Relaxed structures: amorphous Ti48Ta39Nb13 oxide

A learned potential made each cell by melting and quenching, and DFT then relaxed it at 0 K.

A cell of the glass, with its volume free (Nb4O70Ta12Ti15), relaxed in r2SCAN+rVV10:
101
Lattice="10.7481 0 0 0 10.7481 0 0 0 10.7481" pbc="T T T"
O 8.073 2.473 0.076
O 3.659 0.543 0.297
O 0.737 6.919 0.269
Nb 7.006 6.996 0.45
Ti 4.98 9.804 0.492
O 1.382 10.637 0.54
O 6.457 0.126 0.648
O 5.7 2.986 0.613
O 2.875 8.291 0.568
Nb 4.024 3.781 0.753
O 10.299 9.078 0.864
O 7.803 5.122 0.953
O 5.606 8.09 0.957
Ta 10.289 0.213 1.153
Ti 6.998 1.644 1.431
O 3.011 2.557 1.697
O 4.367 5.269 1.745
Ti 10.013 7.36 1.749
Ti 2.498 6.909 1.822
O 1.843 5.091 1.851
O 8.124 7.81 1.926
O 8.735 1.077 2.041
Ta 2.586 0.618 2.053
O 0.612 1.481 2.232
O 9.999 5.548 2.178
O 4.277 10.232 2.362
O 6.578 6.192 2.73
O 1.004 7.591 2.678
O 7.35 3.333 2.823
Ti 8.283 4.88 2.764
O 1.742 9.884 2.926
O 5.936 1.383 3.053
O 3.632 7.167 3.133
O 9.893 3.438 3.345
Ta 0.73 4.551 3.267
O 10.056 10.339 3.47
Ti 4.94 5.847 3.586
O 6.651 9.398 3.735
Ti 7.457 7.728 3.82
O 9.628 7.819 3.762
Ta 9.744 1.52 3.859
Ti 5.221 10.508 3.95
O 3.067 1.086 4.014
Ti 0.518 9.051 3.999
O 5.101 4.06 4.194
Ti 6.418 2.716 4.331
O 2.154 3.774 4.296
O 8.34 5.806 4.341
O 0.442 5.784 4.6
O 8.159 1.66 4.717
O 5.823 7.11 4.792
O 0.36 1.598 5.127
O 4.32 9.413 5.1
O 3.73 6.012 5.351
O 1.385 10.013 5.385
Ti 2.084 1.009 5.527
O 5.567 1.34 5.557
Ta 9.703 6.65 5.615
O 8.131 7.894 5.748
Nb 3.018 4.354 5.905
O 0.207 8.06 5.971
O 7.027 3.51 6.097
Ta 4.507 7.812 6.116
O 9.502 4.87 6.408
O 2.267 2.551 6.68
O 2.729 8.114 6.725
O 4.57 3.891 7.039
O 1.799 4.9 7.148
O 5.893 8.656 7.1
O 2.71 0.094 7.189
Ta 6.127 2.123 7.217
Ta 1.319 9.209 7.259
Ti 7.991 4.652 7.373
O 6.769 5.983 7.498
O 10.695 10.578 7.518
Ta 7.615 8.147 7.703
O 7.694 1.348 7.753
O 9.268 6.911 7.752
O 4.331 6.673 7.876
O 10.332 2.414 8.02
O 8.416 9.717 8.139
Ta 1.202 3.218 8.266
Ti 9.376 0.657 8.356
O 4.781 1.511 8.401
Ta 5.044 5.153 8.52
O 6.533 3.637 8.581
O 0.583 7.897 8.78
Ta 3.385 0.419 9.056
O 8.739 4.767 9.142
O 2.069 9.657 9.097
O 2.119 1.988 9.334
O 0.601 4.698 9.403
Nb 10.33 6.297 9.398
O 4.69 9.78 9.448
O 7.113 7.831 9.535
O 3.656 4.359 9.698
O 9.757 0.607 10.156
O 5.978 5.553 10.186
Ti 7.432 3.985 10.285
Ti 1.295 8.734 10.533
O 9.117 6.907 10.681

A cell of the glass, with its volume free (Nb4O70Ta12Ti15), relaxed in r2SCAN+rVV10:
101
Lattice="10.9117 0 0 0 10.9117 0 0 0 10.9117" pbc="T T T"
O 1.207 8.189 0.041
O 3.638 6.724 0.147
O 5.521 1.569 0.345
Ti 2.922 5.098 0.426
Ti 7.601 9.214 0.385
O 5.856 9.933 0.469
O 4.073 3.691 0.572
O 9.88 6.276 1.033
Ta 10.568 7.938 1.175
Ta 2.406 9.179 1.151
O 1.206 5.102 1.253
O 8.492 10.725 1.359
O 3.847 10.877 1.448
Nb 3.864 2.043 1.51
Ta 10.296 4.377 1.575
O 1.114 10.47 1.589
O 2.039 2.162 1.758
O 10.285 2.443 1.929
O 3.871 8.452 2.146
O 7.013 8.967 2.324
Ti 5.249 9.595 2.329
Ti 0.571 1.226 2.397
O 1.32 7.696 2.44
O 8.696 4.684 2.546
O 3.352 5.42 2.536
O 9.628 8.593 2.642
Nb 8.558 10.211 3.098
O 4.616 2.323 3.153
Nb 1.798 5.951 3.171
O 10.303 0.084 3.539
O 0.414 4.55 3.499
O 5.127 10.847 3.73
O 7.461 0.703 3.822
O 1.035 1.829 4.135
O 6.856 3.303 4.094
Ti 7.96 4.706 4.188
O 5.088 8.501 4.299
O 2.331 10.45 4.472
Ta 5.967 1.709 4.574
O 7.037 6.258 4.691
O 7.951 8.896 4.834
Ti 0.011 3.29 4.984
O 2.15 6.35 4.963
Ta 0.683 0.123 5.202
O 9.288 4.127 5.22
Ta 4.124 9.994 5.25
Ti 6.374 7.759 5.393
O 10.664 9.397 5.54
O 10.051 1.535 5.745
O 4.38 1 5.775
O 5.195 3.322 6.066
O 3.086 8.653 6.117
O 1.095 3.729 6.222
O 9.537 6.754 6.176
Ti 9.166 8.635 6.194
O 6.889 1.362 6.286
O 4.904 6.59 6.29
O 5.648 9.698 6.431
Ta 2.93 6.841 6.656
O 1.313 0.443 6.927
Ti 8.639 1.316 6.879
Ta 5.341 4.808 7.22
O 7.328 7.958 7.23
O 8.558 10.227 7.172
O 3.351 4.999 7.359
Ti 4.605 1.835 7.51
O 1.192 6.248 7.472
O 8.552 2.973 7.668
O 7.114 5.235 7.676
Ta 10.256 6.382 7.833
O 2.921 2.495 7.856
Ti 6.773 9.548 7.892
Ti 1.708 4.1 8.084
O 10.148 8.386 8.088
O 3.668 0.133 8.203
O 10.574 4.468 8.245
O 2.994 7.617 8.433
O 9.626 0.934 8.56
O 5.296 3.388 8.594
Ta 1.891 0.836 8.749
O 5.843 1.01 8.852
O 0.771 2.425 9.027
O 5.3 6.292 8.95
O 5.379 9.201 9.05
Ta 9.728 2.835 9.148
Ti 9.757 9.941 9.073
O 9.012 6.271 9.27
O 7.827 9.969 9.525
O 0.632 10.522 9.454
Ta 7.149 6.003 9.558
Ti 4.23 7.705 9.619
O 2.166 4.694 9.705
Ti 6.433 2.629 10.039
Nb 4.639 0.002 10.139
O 8.115 2.186 10.156
O 3.069 1.182 10.335
O 3.374 9.375 10.4
O 6.878 4.459 10.504
O 9.911 3.906 10.728
O 7.068 7.502 10.75
O 9.577 8.941 10.767

A cell of the glass, with its volume free (Nb4O70Ta12Ti15), relaxed in r2SCAN+rVV10:
101
Lattice="10.9309 0 0 0 10.9309 0 0 0 10.9309" pbc="T T T"
O 2.336 9.153 0.04
O 7.043 8.629 0.129
Ta 4.06 5.769 0.208
Ti 7.805 1.478 0.253
Ta 4.689 1.005 0.397
O 1.945 2.648 0.415
O 7.517 3.279 0.476
Ti 8.927 4.636 0.679
O 6.429 0.452 0.834
O 10.627 4.236 0.903
O 8.852 6.455 0.864
Ta 0.635 9.019 0.876
O 0.667 0.165 1.095
O 9.224 1.156 1.322
O 4.85 2.697 1.335
O 5.522 5.325 1.31
Ta 8.332 8.145 1.335
O 2.593 5.391 1.392
O 0.537 7.228 1.511
Ta 1.462 3.861 1.742
O 9.743 9.356 1.676
O 3.472 0.41 1.809
Nb 6.169 3.68 2.282
O 8.213 4.395 2.6
Ta 10.54 0.873 2.708
O 1.747 8.989 2.708
O 6.898 2.032 2.845
O 0.314 2.573 2.769
O 7.458 7.837 2.905
O 4.518 9.238 3.077
O 2.633 3.289 3.2
Ta 1.457 6.94 3.191
Ti 2.954 10.347 3.2
O 0.814 5.113 3.296
O 7.134 10.37 3.409
O 3.256 6.764 3.585
O 1.338 0.404 3.915
O 9.157 2.132 3.91
Ta 6.073 8.771 3.918
O 5.51 3.973 4.004
O 9.683 10.752 4.093
Nb 7.624 0.973 4.3
Ta 9.161 4.121 4.308
O 9.32 6.024 4.446
O 5.643 7.028 4.521
Ti 1.737 3.765 4.69
O 0.653 7.374 4.815
O 3.453 10.766 5.033
O 6.207 1.759 5.275
O 10.798 3.836 5.324
O 2.66 5.091 5.396
Ta 4.025 6.499 5.392
O 7.859 3.929 5.599
O 9.102 8.708 5.628
O 6.007 9.519 5.663
Ti 1.759 0.482 5.791
Ti 5.893 3.474 5.812
Ta 9.931 7.139 5.865
O 3.594 8.267 5.869
O 1.974 2.419 6.036
Ti 9.948 10.539 5.988
O 8.211 0.446 6.204
O 5.347 5.305 6.236
O 10.869 1.207 6.29
O 0.803 9.885 6.355
Ti 4.417 9.803 6.503
O 4.546 2.885 7.01
O 8.791 6.086 7.056
Ti 0.365 2.921 7.219
O 3.183 0.117 7.508
O 3.533 6.229 7.515
O 0.061 7.352 7.537
O 5.805 0.406 7.582
O 9.494 3.061 7.591
O 0.936 4.689 7.652
O 6.62 4.005 7.922
O 9.576 10.068 7.874
Ta 8.425 4.513 7.969
Ti 7.685 10.863 8.006
Ti 4.521 1.507 8.168
Ti 5.227 5.348 8.165
Nb 1.761 6.32 8.213
O 4.499 8.926 8.204
O 2.014 8.383 8.453
Ti 0.158 9.153 8.451
O 7.118 9.273 8.546
O 6.156 6.71 8.766
O 0.76 2.244 8.911
O 1.114 10.598 9.188
Nb 3.066 9.774 9.326
O 8.089 0.98 9.439
Ti 5.864 8.454 9.589
O 5.311 1.96 9.744
O 4.393 4.661 9.667
O 8.841 4.816 9.728
O 3.104 0.876 9.938
O 2.101 6.048 9.916
O 10.661 8.599 10.152
Ti 1.3 1.264 10.278
O 4.769 10.083 10.302
O 4.465 7.483 10.676

A cell of the glass, with its volume free (Nb4O68Ta12Ti14), relaxed in r2SCAN+rVV10:
98
Lattice="10.7592 0 0 0 10.7592 0 0 0 10.7592" pbc="T T T"
Ti 3.683 3.705 0.044
O 2.653 8.059 0.04
O 9.961 0.742 0.11
O 0.437 3.312 0.079
O 9.799 5.407 0.161
O 5.384 7.156 0.286
O 7.51 0.904 0.394
Ti 3.662 6.636 0.396
O 2.328 5.004 0.656
Ta 0.911 1.503 0.941
O 2.759 2.328 0.878
Ti 6.662 8.27 0.897
O 2.01 10.738 0.881
O 4.787 0.458 1.094
O 4.799 4.068 1.338
O 7.989 7.196 1.255
Ta 0.537 4.954 1.372
Ti 8.125 5.376 1.358
O 0.671 6.912 1.482
Ta 8.863 0.07 1.616
O 9.859 9.238 1.898
O 7.181 9.862 2.069
O 9.413 4.141 2.245
O 3.638 6.643 2.303
O 5.179 8.65 2.289
O 0.873 2.991 2.439
O 10.459 0.949 2.494
O 6.828 5.22 2.607
Ti 5.396 10.449 2.577
Ti 0.073 7.975 2.824
O 8.173 1.39 2.93
Nb 5.349 4.248 3.257
O 0.944 5.168 3.302
Ta 9.629 2.626 3.371
O 9.61 6.795 3.431
O 3.573 10.052 3.379
O 5.905 2.553 3.463
Nb 3.715 8.018 3.531
O 3.52 4.461 3.924
O 1.797 8.061 4.029
Ta 1.825 3.735 4.193
O 2.846 1.971 4.278
O 5.537 0.305 4.453
O 7.455 7.986 4.569
O 8.299 3.187 4.68
O 10.349 8.873 4.671
Ti 7.006 1.531 4.785
O 0.125 2.315 4.77
O 4.841 7.504 4.852
Ta 3.428 0.398 5.029
O 5.973 4.81 5.028
O 1.41 0.009 5.242
Ta 9.114 7.39 5.202
O 8.649 0.65 5.402
O 8.674 5.633 5.751
O 1.309 4.347 5.861
O 3.199 9.282 5.899
Ta 10.42 0.681 5.993
Ti 7.4 4.327 5.966
Ta 1.232 8.774 5.97
Ti 6.311 7.964 6.056
O 6.413 2.349 6.204
O 0.307 7.069 6.363
O 3.997 1.03 6.747
O 2.916 6.127 6.862
O 8.253 8.273 6.876
O 10.622 9.81 6.939
O 5.63 9.342 6.951
O 6.034 6.478 7.09
Ti 1.12 5.467 7.34
O 10.638 1.852 7.383
O 4.696 3.948 7.451
Ti 4.997 2.234 7.799
O 7.516 4.306 7.813
Ti 3.953 9.246 7.821
Nb 4.411 5.826 7.855
O 1.954 8.817 7.889
O 10.339 4.679 8.155
O 1.944 3.918 8.367
O 8.634 10.64 8.408
O 4.25 7.68 8.579
O 6.548 1.749 8.68
Ta 8.663 8.686 8.742
Ta 0.532 2.872 8.912
O 8.448 6.757 8.939
O 1.279 6.464 8.993
Ta 8.645 4.931 9.182
O 3.908 10.374 9.237
O 9.195 2.867 9.369
Nb 8.13 1.305 9.478
O 4.162 2.31 9.546
Ti 1.331 8.103 9.506
O 1.475 1.388 9.621
O 10.325 8.68 9.581
O 4.098 5.302 9.706
O 7.35 8.996 10.063
Ti 3.457 0.719 10.603
O 7.39 4.643 10.642

A cell of the glass, with its volume free (Nb4O70Ta12Ti15), relaxed in r2SCAN+rVV10:
101
Lattice="10.7955 0 0 0 10.7955 0 0 0 10.7955" pbc="T T T"
O 1.419 6.955 0.094
O 0.893 9.753 0.141
O 6.131 10.02 0.051
Ta 3.24 1.461 0.234
O 9.366 2.06 0.186
O 10.006 4.667 0.291
Ti 10.507 0.364 0.472
Ta 2.247 8.594 0.711
O 8.991 10.075 0.689
O 1.302 1.484 0.774
O 7.096 7.829 1.103
O 7.662 5.4 1.163
O 5.055 1.145 1.328
Ti 8.571 3.538 1.261
O 4.023 8.414 1.538
O 6.947 2.935 1.62
O 9.818 7.034 1.704
Ta 4.954 10.051 1.658
O 3.148 2.501 1.913
O 3.003 10.716 1.999
Ti 5.198 2.783 2.329
Ti 8.14 6.898 2.31
O 10.721 0.386 2.447
O 4.759 4.597 2.381
O 1.437 8.212 2.383
Ti 1.755 1.174 2.644
O 9.275 3.529 2.898
O 5.907 9.756 3.177
O 5.75 6.923 3.343
O 2.809 6.426 3.464
Nb 4.414 5.588 3.887
O 8.698 5.922 3.872
Ta 1.019 7.093 3.891
O 7.79 8.221 3.904
O 5.344 2.449 4.028
O 0.731 5.169 3.991
O 10.271 8.445 4.052
Ti 10.443 10.241 4.099
O 1.599 10.542 4.08
O 1.54 2.196 4.207
O 8.815 0.268 4.358
Ta 5.873 8.33 4.63
Nb 8.951 4.129 4.723
O 3.333 4.129 4.96
O 7.727 2.764 5.083
O 4.289 9.453 5.102
Ti 1.426 3.93 5.168
O 5.684 4.864 5.273
O 4.388 7.122 5.432
Ta 8.689 7.331 5.402
O 1.806 7.941 5.37
O 3.755 1.276 5.588
O 10.354 3.428 5.557
Ta 1.857 0.693 5.737
Ta 7.758 0.963 5.732
Ti 4.886 3.247 5.803
O 10.516 6.68 5.789
O 6.54 10.167 5.764
O 6.828 7.378 6.106
O 0.099 10.693 6.056
O 8.324 5.419 6.238
Ti 3.297 8.221 6.381
O 8.966 8.935 6.368
Ta 4.794 10.753 6.544
O 5.978 1.589 6.564
O 1.537 2.317 6.676
O 1.483 4.833 6.835
O 2.737 10.206 6.876
O 8.828 1.065 7.206
Ti 6.641 5.527 7.214
O 6.277 3.765 7.337
Ti 0.707 6.758 7.377
O 3.965 3.093 7.532
O 4.734 8.956 7.576
Ti 9.892 9.874 7.651
O 4.867 5.971 7.836
O 2.532 7.12 7.752
O 0.207 8.54 7.955
Ta 1.747 3.354 8.284
O 5.088 0.415 8.495
Nb 5.606 2.363 8.621
O 10.679 3.164 8.684
O 10.696 6.014 8.749
O 8.306 9.751 8.748
O 7.266 5.573 8.939
Ti 9.337 1.985 9.085
O 10.326 0.46 9.246
O 7.395 2.277 9.155
Ta 3.704 6.2 9.211
O 2.347 1.936 9.36
O 2.508 4.761 9.381
Ti 4.886 9.32 9.389
O 6.212 7.99 9.521
O 3.522 8.045 9.873
O 8.832 7.406 10.105
O 4.653 2.646 10.193
Ta 7.849 9.08 10.402
Ti 6.731 6.322 10.52
O 3.597 10.374 10.508
O 4.996 5.795 10.568
Nb 10.371 6.363 10.65

A cell of the glass, with its volume free (Nb4O70Ta12Ti15), relaxed in r2SCAN+rVV10:
101
Lattice="10.7217 0 0 0 10.7217 0 0 0 10.7217" pbc="T T T"
Ti 6.154 8.442 0.107
O 10.636 6.445 0.261
O 3.419 10.553 0.486
O 9.641 3.291 0.71
O 3.583 2.602 0.767
O 6.894 6.781 0.838
O 1.398 8.662 0.94
O 7.224 3.43 1
O 1.955 4.778 1.006
O 4.25 8.16 1.116
O 4.295 5.623 1.154
Ti 6.217 4.963 1.293
O 1.083 1.904 1.379
O 7.898 0.362 1.743
O 9.076 7.389 1.821
O 6.547 8.851 1.932
Ta 3.629 0.775 2.127
Ti 0.097 7.973 2.119
Nb 3.196 4.186 2.236
O 5.594 1.539 2.34
O 7.668 5.304 2.443
Ti 8.751 3.553 2.538
O 5.243 4.083 2.738
Ti 3.97 7.14 2.678
Ta 7.452 7.283 2.915
O 2.073 0.36 3.023
O 10.221 9.374 3.012
O 4.631 10.153 2.992
Ta 6.573 10.539 2.967
O 9.724 2.057 3.095
Ti 0.787 1.84 3.248
O 1.366 3.69 3.202
O 2.99 5.637 3.429
O 0.653 6.799 3.367
O 5.578 6.906 3.375
O 3.533 2.471 3.542
O 9.76 4.579 3.706
O 2.904 8.248 3.708
Ta 5.759 2.613 4.043
O 7.771 9.142 3.96
O 7.493 3.43 4.104
Ti 0.874 5.211 4.232
O 8.18 6.603 4.547
O 6.525 0.901 4.553
Nb 9.546 9.574 4.891
O 1.299 1.85 5.079
O 0.708 9.66 5.104
Ta 2.359 8.777 5.432
O 9.123 0.479 5.529
Ta 8.569 4.931 5.451
Ta 2.803 2.814 5.634
O 4.77 2.857 5.641
O 2.186 4.509 5.612
O 10.503 5.593 5.719
O 9.243 3.196 6.245
O 4.076 8.121 6.186
O 6.811 4.866 6.279
O 2.83 10.462 6.302
O 9.533 8.419 6.416
O 1.424 7.552 6.49
O 6.935 8.302 6.625
Ti 9.111 1.677 7.099
O 7.253 1.493 7.219
O 8.718 5.9 7.241
Ti 10.624 6.732 7.279
O 0.059 0.594 7.524
O 2.635 2.196 7.486
Ta 5.326 8.2 7.513
Ta 1.822 0.352 7.808
O 5.261 10.101 7.836
O 5.117 6.182 7.885
Ti 8.342 8.572 7.931
Nb 6.989 5.398 8.14
O 0.704 5.647 8.379
O 7.072 3.6 8.543
O 8.152 10.244 8.501
Nb 6.263 0.788 8.618
O 2.203 9.491 8.846
O 9.718 7.647 8.85
O 4.75 1.879 9.023
O 9.521 2.485 8.962
O 7.058 7.475 8.964
O 3.369 4.525 9.136
O 4.641 8.068 9.485
O 1.852 1.205 9.618
Ta 3.145 2.712 9.62
Ti 4.306 5.993 9.652
O 1.237 3.511 9.756
O 8.414 5.29 9.792
O 7.43 1.511 10.037
Ti 8.158 3.325 10.032
O 5.849 5.135 10.045
O 2.554 6.839 10.069
Ti 1.235 5.49 10.152
O 6.204 10.158 10.264
Ta 0.14 2.061 10.508
Ti 8.881 6.953 10.524
Ta 2.855 8.82 10.544
O 10.021 0.331 10.568
O 8.239 8.769 10.701
Ti 8.278 10.614 10.712
